Relaxed point defects in Zn3WN4 (Pmn21)

Each is one defect in a periodic cell, named by the atoms that it adds and removes. Nearby atoms may have rearranged, and its site needn't be the most stable one. Unless it was free, the lattice is the bulk crystal's, which may come from another functional.

W in place of one N atom (N31W9Zn24, charge +6, atomic moments summing to 0.9 μB), loosely relaxed in r2SCAN+rVV10:
64
Lattice="6.4954 5.6175 -5.2932 6.4954 -5.6175 -5.2932 -6.4954 5.6175 -5.2932" pbc="T T T"
N 6.49 4.598 -14.017
Zn 4.891 3.732 -13.182
Zn 8.104 3.73 -13.192
W 3.342 6.644 -13.224
N 3.392 0.89 -11.401
N 9.615 0.91 -11.411
N 3.228 6.542 -11.389
N 4.912 3.778 -11.175
N 8.051 3.777 -11.181
N 1.525 9.387 -11.196
N 6.504 0.79 -11.104
Zn 1.757 1.765 -11.049
N 1.346 3.764 -10.798
Zn 1.606 7.489 -10.585
W -0.003 10.278 -10.58
Zn 4.87 1.896 -10.545
Zn 8.137 1.903 -10.545
Zn 3.22 4.645 -10.527
W 6.485 4.607 -10.539
W -0.043 2.839 -9.419
N 6.496 4.579 -8.679
N 3.153 -0.737 -8.552
N 9.839 -0.712 -8.551
N 1.538 1.924 -8.575
N -1.482 1.97 -8.555
N -1.657 7.445 -8.585
N 1.641 7.435 -8.586
N 4.707 1.861 -8.546
N 8.299 1.857 -8.535
N 3.12 4.734 -8.511
Zn 8.381 -1.956 -8.395
N 6.506 -0.985 -8.387
Zn 4.614 -1.955 -8.34
Zn 6.497 1.378 -7.988
W -3.166 6.528 -7.974
W 3.148 6.512 -7.984
W 3.16 1.025 -7.944
Zn 4.805 3.794 -7.903
Zn 8.191 3.803 -7.901
Zn 0.056 0.685 -7.771
Zn -0.007 6.786 -7.784
Zn 1.509 3.923 -7.674
Zn -1.458 4.058 -7.689
W 6.489 -0.895 -6.402
N 3.247 0.942 -6.097
Zn 4.787 -3.799 -5.965
N 6.483 0.862 -5.976
N 6.503 -4.763 -5.9
N 4.961 3.779 -5.9
N -0.008 0.774 -5.83
N -1.511 3.803 -5.677
N 1.518 3.801 -5.657
N 5.069 -1.82 -5.639
Zn 3.242 -0.942 -5.251
Zn -1.61 1.81 -5.303
Zn 1.609 1.793 -5.299
Zn 4.865 1.872 -5.299
Zn -3.327 4.685 -5.282
Zn 3.329 4.714 -5.3
W 0 4.713 -5.085
N 3.365 -0.864 -3.228
N -1.733 1.752 -3.232
N 1.726 1.761 -3.234
Zn 0.012 0.862 -2.736

W in place of one N atom (N31W9Zn24, charge -2, atomic moments summing to 0.9 μB), loosely relaxed in r2SCAN+rVV10:
64
Lattice="6.4954 5.6175 -5.2932 6.4954 -5.6175 -5.2932 -6.4954 5.6175 -5.2932" pbc="T T T"
N 6.549 4.675 -13.935
Zn 4.898 3.767 -13.242
Zn 8.172 3.783 -13.169
N 9.85 0.935 -11.456
N 3.214 6.574 -11.42
N 3.328 0.899 -11.279
N 4.95 3.631 -11.224
N 8.055 3.748 -11.164
N 1.566 3.816 -11.205
N 1.597 9.41 -11.214
Zn 8.192 1.795 -10.667
Zn 3.307 4.653 -10.693
Zn 5.046 1.706 -10.648
Zn 1.59 7.497 -10.641
Zn 1.685 1.921 -10.538
W 6.448 4.527 -10.518
W 0.086 10.304 -10.513
N -0.196 4.884 -8.91
N 6.655 -1.05 -8.841
N 4.944 1.799 -8.658
N 3.34 4.995 -8.721
N 9.811 -0.792 -8.585
N 8.264 1.827 -8.64
N -1.655 1.869 -8.585
N 6.398 4.575 -8.639
N -1.761 7.492 -8.564
N 1.73 7.516 -8.623
N 3.262 -0.864 -8.545
N 1.774 1.92 -8.538
Zn 6.596 0.862 -8.084
Zn 1.518 4.444 -8.101
Zn 4.964 -1.796 -8.036
W 3.407 0.963 -8.021
W 9.793 0.965 -7.99
Zn -1.585 3.77 -7.962
Zn -0.012 6.723 -7.982
W 3.333 6.703 -8.025
Zn 8.22 -1.87 -7.947
Zn 0.032 0.972 -7.901
Zn 8.087 3.718 -7.948
W -3.225 6.51 -7.854
Zn 4.609 3.658 -7.818
W 1.909 2.664 -6.579
N 6.483 0.873 -6.057
N 3.251 1.018 -6.096
N 4.928 -1.809 -5.998
N -1.534 3.762 -5.961
N 0.164 6.306 -6.044
N -0.191 0.612 -5.889
N 6.54 -4.764 -5.794
N 5.089 3.813 -5.835
W 0.155 4.469 -5.469
W 6.465 -0.888 -5.436
Zn -1.688 1.879 -5.372
Zn 3.141 4.587 -5.382
Zn 4.899 -3.706 -5.31
Zn 3.228 -0.861 -5.309
Zn 4.842 1.902 -5.285
Zn -3.19 4.628 -5.261
Zn 0.839 1.896 -4.593
N 3.227 -0.841 -3.255
N -1.567 1.9 -3.332
N 1.659 1.722 -2.889
Zn -0.111 0.759 -2.46

W in place of one Zn atom (N32W9Zn23, charge +4), loosely relaxed in r2SCAN+rVV10:
64
Lattice="6.4954 5.6175 -5.2932 6.4954 -5.6175 -5.2932 -6.4954 5.6175 -5.2932" pbc="T T T"
N 6.492 4.659 -14.008
Zn 8.11 3.731 -13.254
Zn 4.862 3.753 -13.234
N 3.263 0.958 -11.415
N 9.731 0.952 -11.374
N 3.266 6.564 -11.378
N 6.501 0.811 -11.212
N 1.538 3.761 -11.224
N 4.982 3.788 -11.208
N 8.022 3.787 -11.2
N 1.546 9.385 -11.192
Zn 1.612 1.867 -10.63
Zn 4.885 1.874 -10.61
Zn 8.122 1.853 -10.567
Zn 3.248 4.676 -10.604
W 6.501 4.657 -10.598
Zn 1.619 7.462 -10.591
W 0.014 10.274 -10.589
N 6.455 -0.942 -8.759
N 6.513 4.622 -8.76
N -0.002 4.654 -8.726
N 3.243 -0.795 -8.552
N 9.731 -0.832 -8.578
N -1.713 1.849 -8.573
N 1.733 1.825 -8.562
N 4.774 1.822 -8.574
N 8.213 1.839 -8.557
N 3.272 4.807 -8.578
N 1.709 7.449 -8.566
N -1.701 7.426 -8.546
Zn -0.023 0.948 -8.103
Zn 1.663 3.778 -8.093
W 3.259 0.947 -7.973
Zn 6.51 0.959 -7.953
Zn 4.857 -1.875 -7.933
Zn 8.107 -1.774 -7.918
W 9.75 0.948 -7.95
Zn -1.617 3.743 -7.943
Zn 4.857 3.746 -7.946
Zn 8.128 3.727 -7.905
Zn 0.029 6.548 -7.949
W 3.243 6.567 -7.947
N 3.17 1.017 -5.986
N 6.519 -4.811 -5.929
N 4.944 -1.833 -5.922
N 6.49 0.797 -5.938
N 0.089 0.944 -5.898
N 1.564 3.663 -5.931
N -1.55 3.825 -5.914
N 4.972 3.76 -5.928
Zn 4.88 -3.753 -5.316
W 6.49 -0.959 -5.303
Zn -1.73 1.942 -5.26
W 1.623 1.873 -5.349
Zn 4.997 1.893 -5.254
Zn -3.279 4.685 -5.304
W -0.03 4.692 -5.302
Zn 3.355 4.738 -5.287
Zn 3.262 -1.074 -5.238
N 1.659 1.852 -3.465
N -1.702 1.84 -3.272
N 3.254 -0.803 -3.248
W 3.268 0.942 -2.666
Zn -0.085 0.895 -2.622

W in place of one Zn atom (N32W9Zn23, charge +3, atomic moments summing to 0.9 μB), loosely relaxed in r2SCAN+rVV10:
64
Lattice="6.4954 5.6175 -5.2932 6.4954 -5.6175 -5.2932 -6.4954 5.6175 -5.2932" pbc="T T T"
N 6.495 4.656 -14.005
Zn 8.119 3.735 -13.25
Zn 4.864 3.753 -13.232
W 3.255 6.568 -13.235
N 3.255 0.96 -11.426
N 9.745 0.96 -11.373
N 3.266 6.566 -11.37
N 6.501 0.809 -11.224
N 1.539 3.769 -11.219
N 4.974 3.787 -11.206
N 8.031 3.77 -11.203
N 1.549 9.387 -11.196
Zn 8.125 1.848 -10.57
Zn 1.612 1.868 -10.626
Zn 4.88 1.87 -10.62
W 6.507 4.634 -10.58
Zn 3.249 4.675 -10.594
Zn 1.62 7.468 -10.589
W 0.014 10.274 -10.584
N 6.458 -0.936 -8.767
N 6.507 4.629 -8.737
N 0 4.655 -8.726
N 3.244 -0.805 -8.581
N 9.737 -0.823 -8.563
N -1.707 1.844 -8.566
N 1.719 1.831 -8.572
N 4.779 1.83 -8.588
N 8.211 1.837 -8.555
N 3.262 4.805 -8.569
N -1.719 7.44 -8.563
N 1.702 7.448 -8.564
Zn 1.656 3.769 -8.051
Zn -0.018 0.939 -8.048
W 3.254 0.946 -8.001
Zn 6.503 0.961 -7.957
Zn -1.629 3.748 -7.959
Zn 0.009 6.557 -7.964
Zn 4.857 -1.872 -7.944
Zn 8.103 -1.781 -7.92
Zn 4.855 3.745 -7.939
Zn 8.13 3.733 -7.913
W 3.241 6.57 -7.946
N 3.196 0.988 -6.054
N 6.512 -4.812 -5.916
N 4.948 -1.832 -5.928
N 6.493 0.8 -5.938
N 0.091 0.883 -5.891
N 1.617 3.712 -5.889
N -1.533 3.81 -5.929
N 4.976 3.758 -5.92
Zn 4.886 -3.749 -5.304
Zn 3.26 -1.028 -5.267
W 6.492 -0.956 -5.303
Zn -1.684 1.914 -5.283
W 1.645 1.877 -5.317
Zn 4.957 1.872 -5.275
Zn -3.262 4.679 -5.325
W -0.011 4.685 -5.315
Zn 3.347 4.735 -5.281
N 1.606 1.861 -3.378
N 3.244 -0.797 -3.267
N -1.716 1.843 -3.285
W 3.24 0.956 -2.682
Zn -0.086 0.915 -2.616
